Relaxed crystal structures

LiMg4AlP4 (P3m1), relaxed in r2SCAN:
{"group": "P3m1", "cell": {"a": 4.051, "c": 13.012}, "sites": [["Mg", "1a", 0, 0, 0.005], ["P", "1b", "1/3", "2/3", 0.1044], ["Li", "1c", "2/3", "1/3", 0.1517], ["Al", "1b", "1/3", "2/3", 0.2823], ["P", "1c", "2/3", "1/3", 0.3522], ["Mg", "1a", 0, 0, 0.493], ["P", "1b", "1/3", "2/3", 0.5994], ["Mg", "1c", "2/3", "1/3", 0.6711], ["Mg", "1b", "1/3", "2/3", 0.8175], ["P", "1c", "2/3", "1/3", 0.8717]]}

Mg2BeP2 (P3m1), relaxed in r2SCAN:
{"group": "P3m1", "cell": {"a": 3.816, "c": 7.063}, "sites": [["Mg", "1a", 0, 0, 0], ["P", "1b", "1/3", "2/3", 0.2884], ["Be", "1c", "2/3", "1/3", 0.28], ["Mg", "1b", "1/3", "2/3", 0.6542], ["P", "1c", "2/3", "1/3", 0.8208]]}

Mg2BeP2 (P63/mmc), relaxed in r2SCAN:
{"group": "P6_3/mmc", "cell": {"a": 3.849, "c": 14.925}, "sites": [["P", "2a", 0, 0, 0], ["Mg", "4f", "1/3", "2/3", 0.0799], ["P", "2c", "1/3", "2/3", 0.25], ["Be", "2b", 0, 0, 0.25]]}

Mg5BeP4 (P-3m1), relaxed in r2SCAN:
{"group": "P-3m1", "cell": {"a": 8.07, "c": 6.448}, "sites": [["Mg", "1a", 0, 0, 0], ["Mg", "3e", 0.5, 0, 0], ["Mg", "6i", 0.1671, 0.8329, 0.643], ["Be", "2d", "1/3", "2/3", 0.3741], ["P", "2d", "1/3", "2/3", 0.7506], ["P", "6i", 0.1779, 0.8221, 0.2419]]}

LiMg4AlP4 (C2/m), relaxed in LAK:
{"group": "C2/m", "cell": {"a": 13.938, "b": 8.147, "c": 6.468, "beta": 90.37}, "sites": [["Mg", "2a", 0, 0, 0], ["Mg", "2b", 0, 0.5, 0], ["Mg", "4e", 0.25, 0.25, 0], ["Mg", "8j", 0.9153, 0.2479, 0.6398], ["Li", "4i", 0.1653, 0, 0.6464], ["Al", "4i", 0.3319, 0, 0.3684], ["P", "4i", 0.3314, 0, 0.7453], ["P", "4i", 0.1721, 0, 0.2321], ["P", "8j", 0.9123, 0.2605, 0.2392]]}

NaMg4AlP4 (C2/m), relaxed in r2SCAN:
{"group": "C2/m", "cell": {"a": 14.333, "b": 8.273, "c": 6.707, "beta": 89.86}, "sites": [["Mg", "2a", 0, 0, 0], ["Mg", "2b", 0, 0.5, 0], ["Na", "4e", 0.25, 0.25, 0], ["Mg", "8j", 0.9159, 0.2519, 0.6346], ["Mg", "4i", 0.164, 0, 0.6536], ["Al", "4i", 0.3309, 0, 0.3595], ["P", "4i", 0.3332, 0, 0.7229], ["P", "4i", 0.1677, 0, 0.2618], ["P", "8j", 0.9183, 0.2635, 0.2387]]}

NaMg4AlP4 (C2/m), relaxed in LAK:
{"group": "C2/m", "cell": {"a": 14.382, "b": 8.248, "c": 6.66, "beta": 90.25}, "sites": [["Na", "2a", 0, 0, 0], ["Na", "2b", 0, 0.5, 0], ["Mg", "4e", 0.25, 0.25, 0], ["Mg", "8j", 0.9178, 0.2498, 0.6533], ["Mg", "4i", 0.1673, 0, 0.6332], ["Al", "4i", 0.3339, 0, 0.376], ["P", "4i", 0.3306, 0, 0.7473], ["P", "4i", 0.1788, 0, 0.2373], ["P", "8j", 0.9089, 0.2597, 0.2612]]}

NaMg4GaP4 (C2/m), relaxed in LAK:
{"group": "C2/m", "cell": {"a": 14.407, "b": 8.247, "c": 6.695, "beta": 89.97}, "sites": [["Na", "2a", 0, 0, 0], ["Na", "2b", 0, 0.5, 0], ["Mg", "4e", 0.25, 0.25, 0], ["Mg", "8j", 0.9175, 0.2498, 0.6527], ["Mg", "4i", 0.169, 0, 0.6311], ["Ga", "4i", 0.3349, 0, 0.3762], ["P", "4i", 0.3309, 0, 0.7538], ["P", "4i", 0.1786, 0, 0.2359], ["P", "8j", 0.9096, 0.257, 0.2615]]}

LiMg4GaP4 (C2/m), relaxed in LAK:
{"group": "C2/m", "cell": {"a": 14.293, "b": 8.228, "c": 6.56, "beta": 90.5}, "sites": [["Li", "2a", 0, 0, 0], ["Li", "2b", 0, 0.5, 0], ["Mg", "4e", 0.25, 0.25, 0], ["Mg", "8j", 0.9184, 0.2497, 0.6557], ["Mg", "4i", 0.1681, 0, 0.6365], ["Ga", "4i", 0.3347, 0, 0.3742], ["P", "4i", 0.3329, 0, 0.7574], ["P", "4i", 0.1758, 0, 0.2348], ["P", "8j", 0.9096, 0.2582, 0.2526]]}

NaMg4AlP4 (C2/m), no spin, relaxed in r2SCAN:
{"group": "C2/m", "cell": {"a": 14.324, "b": 8.301, "c": 13.368, "beta": 89.97}, "sites": [["Na", "2a", 0, 0, 0], ["Mg", "2b", 0, 0.5, 0], ["Na", "4e", 0.25, 0.25, 0], ["Na", "2c", 0, 0, 0.5], ["Mg", "2d", 0, 0.5, 0.5], ["Mg", "4f", 0.25, 0.25, 0.5], ["P", "4i", 0.1739, 0, 0.1366], ["P", "8j", 0.9158, 0.2677, 0.1313], ["P", "4i", 0.6642, 0, 0.132], ["Al", "4i", 0.3323, 0, 0.1887], ["Mg", "4i", 0.8338, 0, 0.1734], ["Mg", "8j", 0.0852, 0.249, 0.1813], ["Al", "4i", 0.6661, 0, 0.3134], ["Mg", "4i", 0.165, 0, 0.328], ["Mg", "8j", 0.9184, 0.2493, 0.3257], ["P", "4i", 0.3336, 0, 0.3787], ["P", "4i", 0.8227, 0, 0.3762], ["P", "8j", 0.0898, 0.2682, 0.3831]]}

NaMg4AlP4 (P-3m1), relaxed in LAK:
{"group": "P-3m1", "cell": {"a": 8.244, "c": 13.643}, "sites": [["Na", "1a", 0, 0, 0], ["Na", "3e", 0.5, 0, 0], ["Mg", "1b", 0, 0, 0.5], ["Mg", "3f", 0.5, 0, 0.5], ["P", "6i", 0.1737, 0.8263, 0.1399], ["P", "2d", "2/3", "1/3", 0.1475], ["Al", "2d", "1/3", "2/3", 0.1895], ["Mg", "6i", 0.834, 0.166, 0.1842], ["Al", "2d", "2/3", "1/3", 0.3205], ["Mg", "6i", 0.1671, 0.8329, 0.3256], ["P", "2d", "1/3", "2/3", 0.3808], ["P", "6i", 0.8263, 0.1737, 0.3866]]}

NaMg4AlP4 (C2/m), no spin, relaxed in r2SCAN:
{"group": "C2/m", "cell": {"a": 14.283, "b": 8.288, "c": 15.447, "beta": 117.76}, "sites": [["Na", "2a", 0, 0, 0], ["Na", "2b", 0, 0.5, 0], ["Na", "4e", 0.25, 0.25, 0], ["Mg", "4i", 0.2546, 0, 0.5157], ["Mg", "4h", 0, 0.2397, 0.5], ["P", "4i", 0.246, 0, 0.1427], ["P", "8j", 0.9833, 0.2611, 0.1399], ["P", "4i", 0.7385, 0, 0.1439], ["Al", "4i", 0.4295, 0, 0.1895], ["Mg", "4i", 0.9255, 0, 0.1825], ["Mg", "8j", 0.1756, 0.2496, 0.1835], ["Al", "4i", 0.8266, 0, 0.3169], ["Mg", "4i", 0.3323, 0, 0.3296], ["Mg", "8j", 0.0802, 0.2475, 0.3263], ["P", "4i", 0.5282, 0, 0.3844], ["P", "4i", 0.0176, 0, 0.3837], ["P", "8j", 0.2819, 0.2639, 0.386]]}

NaMg4AlP4 (C2/m), relaxed in r2SCAN:
{"group": "C2/m", "cell": {"a": 14.286, "b": 8.287, "c": 15.446, "beta": 117.76}, "sites": [["Na", "2a", 0, 0, 0], ["Na", "2b", 0, 0.5, 0], ["Na", "4e", 0.25, 0.25, 0], ["Mg", "4i", 0.2545, 0, 0.5156], ["Mg", "4h", 0, 0.2399, 0.5], ["P", "4i", 0.2459, 0, 0.1426], ["P", "8j", 0.9833, 0.2611, 0.1398], ["P", "4i", 0.7386, 0, 0.1439], ["Al", "4i", 0.4295, 0, 0.1895], ["Mg", "4i", 0.9254, 0, 0.1825], ["Mg", "8j", 0.1755, 0.2495, 0.1835], ["Al", "4i", 0.8265, 0, 0.3168], ["Mg", "4i", 0.3322, 0, 0.3295], ["Mg", "8j", 0.0801, 0.2475, 0.3262], ["P", "4i", 0.5282, 0, 0.3845], ["P", "4i", 0.0175, 0, 0.3837], ["P", "8j", 0.2818, 0.2639, 0.3859]]}
